Relaxed surfaces of BaS (Pm-3m)

Miller indices refer to the conventional cell with roughly a = 3.8 Å. A slab's termination, or an adsorbate's site, needn't be the most stable one. Unless it was free, the lattice is the bulk crystal's, which may come from another functional.

A (211) slab (20 Ba and 20 S atoms), relaxed in r2SCAN+rVV10 with the first 20 atoms held:
40
Lattice="6.6011 0 0 0 10.7796 0 0 0 31.359" pbc="T T F"
S 1.1 2.695 12.568
Ba 4.401 2.695 12.568
S 1.1 8.085 12.568
Ba 4.401 8.085 12.568
Ba 2.2 0 14.124
S 5.501 0 14.124
Ba 2.2 5.39 14.124
S 5.501 5.39 14.124
Ba 0 2.695 15.68
S 3.301 2.695 15.68
Ba 0 8.085 15.68
S 3.301 8.085 15.68
S 1.1 0 17.235
Ba 4.401 0 17.235
S 1.1 5.39 17.235
Ba 4.401 5.39 17.235
Ba 2.2 2.695 18.791
S 5.501 2.695 18.791
Ba 2.2 8.085 18.791
S 5.501 8.085 18.791
S 2.465 0 7.319
Ba 5.854 0 7.31
Ba 2.69 2.385 9.228
S 5.956 2.431 9.196
S 5.956 8.349 9.196
Ba 2.69 8.394 9.228
S 3.313 5.39 10.779
Ba 6.578 5.39 10.773
S 3.35 0 11.115
Ba 0.029 0 11.17
S 3.251 0 20.244
Ba 6.572 0 20.189
Ba 0.023 5.39 20.586
S 3.289 5.39 20.58
Ba 3.911 2.385 22.131
Ba 3.911 8.394 22.131
S 0.645 2.431 22.163
S 0.645 8.349 22.163
Ba 0.747 0 24.049
S 4.136 0 24.04

A (211) slab (10 Ba and 10 S atoms), relaxed in r2SCAN+rVV10 with the first 8 atoms held:
20
Lattice="5.3898 0 0 0 6.6011 0 0 0 29.8031" pbc="T T F"
Ba 2.695 2.2 12.568
S 2.695 5.501 12.568
Ba 0 0 14.124
S 0 3.301 14.124
S 2.695 1.1 15.68
Ba 2.695 4.401 15.68
Ba 0 2.2 17.235
S 0 5.501 17.235
S 0 5.802 7.943
Ba 0 2.531 8.062
Ba 2.695 6.362 9.343
S 2.695 3.168 9.399
S 0 1.182 11.084
Ba 0 4.504 11.133
S 2.695 3.219 18.719
Ba 2.695 6.497 18.67
S 0 1.233 20.404
Ba 0 4.64 20.46
Ba 2.695 1.869 21.741
S 2.695 5.199 21.861

A (111) slab (14 Ba and 14 S atoms), relaxed in r2SCAN+rVV10 with the first 14 atoms held:
28
Lattice="5.3898 0 0 0 9.3354 0 0 0 31.2027" pbc="T T F"
Ba 0 3.112 12.301
Ba 2.695 7.78 12.301
S 2.695 1.556 13.401
S 0 6.224 13.401
Ba 0 0 14.501
Ba 2.695 4.668 14.501
S 0 3.112 15.601
S 2.695 7.78 15.601
Ba 2.695 1.556 16.702
Ba 0 6.224 16.702
S 0 0 17.802
S 2.695 4.668 17.802
Ba 0 3.112 18.902
Ba 2.695 7.78 18.902
Ba 0 0.024 8.198
S 2.695 8.023 8.739
S 0 2.938 8.964
Ba 0 5.898 9.889
Ba 2.695 1.839 10.185
S 2.695 4.744 11.245
S 0 9.294 11.223
S 2.695 1.48 19.958
S 0 6.265 19.98
Ba 2.695 4.385 21.017
Ba 0 0.326 21.313
S 0 3.285 22.239
S 2.695 7.536 22.464
Ba 0 6.2 23.005

A (221) slab (24 Ba and 24 S atoms), relaxed in r2SCAN+rVV10 with the first 22 atoms held:
48
Lattice="8.522 0 0 -3.4088 10.2264 0 0 0 31.0447" pbc="T T F"
S 4.261 1.42 12.346
S 2.557 6.534 12.346
Ba 5.113 4.545 12.982
Ba 3.409 9.658 12.982
S -0.852 2.557 13.617
S -2.557 7.67 13.617
Ba 1.704 0.568 14.252
Ba 0 5.681 14.252
S 2.557 3.693 14.887
S 0.852 8.806 14.887
Ba 5.113 1.704 15.522
Ba 3.409 6.818 15.522
S 5.965 4.829 16.158
S 4.261 9.942 16.158
Ba 0 2.841 16.793
Ba -1.704 7.954 16.793
S 2.557 0.852 17.428
S 0.852 5.965 17.428
Ba 3.409 3.977 18.063
Ba 1.704 9.09 18.063
S 5.965 1.988 18.698
S 4.261 7.102 18.698
Ba -3.404 10.221 8.192
S 0.727 2.92 8.501
S -1.096 8.314 8.538
Ba 1.077 6.033 8.887
Ba 3.402 1.15 9.282
S 2.579 9.38 9.591
S 4.205 4.201 9.788
Ba 5.111 7.11 10.411
Ba 6.861 2.555 10.49
S 0.853 0.306 11.139
S -0.82 5.43 11.177
Ba 1.772 3.456 11.723
Ba -0.007 8.513 11.69
Ba 6.75 5.066 19.321
Ba 0.007 0.009 19.354
S 0.82 3.092 19.867
S -0.853 8.216 19.906
Ba 3.411 1.412 20.634
Ba 1.661 5.967 20.554
S 4.317 4.321 21.256
S 2.534 9.369 21.454
Ba 5.12 7.372 21.763
Ba 7.446 2.489 22.157
S 1.096 0.208 22.506
S -0.727 5.602 22.543
Ba -0.005 8.527 22.853

A (110) slab (6 Ba and 6 S atoms), relaxed in r2SCAN+rVV10 with the first 4 atoms held:
12
Lattice="3.8112 0 0 0 5.3898 0 0 0 29.2745" pbc="T T F"
S 1.906 0 13.29
Ba 0 2.695 13.29
Ba 0 0 15.985
S 1.906 2.695 15.985
S 1.906 0 7.925
Ba 0 2.695 7.971
Ba 0 0 10.566
S 1.906 2.695 10.572
S 1.906 0 18.702
Ba 0 2.695 18.709
Ba 0 0 21.304
S 1.906 2.695 21.35
